Relaxed crystal structures

ThBr2Cl2 (C2/m), relaxed in r2SCAN+D4:
{"group": "C2/m", "cell": {"a": 11.005, "b": 8.593, "c": 7.211, "beta": 93.89}, "sites": [["Th", "4i", 0.2012, 0, 0.433], ["Br", "4i", 0.0522, 0, 0.7543], ["Br", "4i", 0.3361, 0, 0.1317], ["Cl", "8j", 0.1388, 0.3099, 0.3539]]}

SiBrCl (P21/m), relaxed in r2SCAN+D4:
{"group": "P2_1/m", "cell": {"a": 6.96, "b": 3.975, "c": 6.751, "beta": 103.67}, "sites": [["Si", "2e", 0.0873, 0.25, 0.9864], ["Br", "2e", 0.3612, 0.25, 0.2334], ["Cl", "2e", 0.1542, 0.25, 0.7068]]}

GeBrCl (P3m1), relaxed in r2SCAN+D4:
{"group": "P3m1", "cell": {"a": 3.962, "c": 6.168}, "sites": [["Ge", "1a", 0, 0, 0], ["Br", "1b", "1/3", "2/3", 0.2662], ["Cl", "1c", "2/3", "1/3", 0.7639]]}

BiBr2Cl (C2/m), relaxed in r2SCAN+D4:
{"group": "C2/m", "cell": {"a": 7.218, "b": 12.142, "c": 6.816, "beta": 109.93}, "sites": [["Bi", "4g", 0, 0.1664, 0], ["Cl", "4i", 0.2174, 0, 0.2431], ["Br", "8j", 0.2547, 0.3309, 0.2558]]}

GaBrCl (C2/m), relaxed in r2SCAN+D4:
{"group": "C2/m", "cell": {"a": 9.337, "b": 7.329, "c": 5.265, "beta": 103.22}, "sites": [["Ga", "4i", 0.0713, 0, 0.335], ["Cl", "4i", 0.3092, 0, 0.4392], ["Br", "4g", 0, 0.2406, 0]]}

GaBrCl (C2/m), relaxed in r2SCAN+D4:
{"group": "C2/m", "cell": {"a": 9.793, "b": 7.341, "c": 5.074, "beta": 103.01}, "sites": [["Ga", "4i", 0.0703, 0, 0.3318], ["Br", "4i", 0.3114, 0, 0.4279], ["Cl", "4g", 0, 0.2228, 0]]}

AlBrCl (C2/m), relaxed in r2SCAN+rVV10:
{"group": "C2/m", "cell": {"a": 9.329, "b": 7.209, "c": 5.341, "beta": 104.09}, "sites": [["Al", "4i", 0.0735, 0, 0.3275], ["Cl", "4i", 0.3087, 0, 0.4328], ["Br", "4g", 0, 0.2421, 0]]}

Ga2Br3Cl (Cm), relaxed in r2SCAN+rVV10:
{"group": "Cm", "cell": {"a": 9.516, "b": 7.387, "c": 5.266, "beta": 102.68}, "sites": [["Ga", "2a", 0.071, 0, 0.335], ["Ga", "2a", 0.9302, 0, 0.6661], ["Cl", "2a", 0.3042, 0, 0.4311], ["Br", "2a", 0.6817, 0, 0.5531], ["Br", "4b", -0.0023, 0.2385, -0.0004]]}

Ga2Br3Cl (Cm), relaxed in r2SCAN+D4:
{"group": "Cm", "cell": {"a": 9.581, "b": 7.516, "c": 5.25, "beta": 102.54}, "sites": [["Ga", "2a", 0.0707, 0, 0.335], ["Ga", "2a", 0.9298, 0, 0.6662], ["Cl", "2a", 0.3019, 0, 0.4309], ["Br", "2a", 0.6834, 0, 0.5528], ["Br", "4b", 0.9977, 0.2351, -0.0003]]}
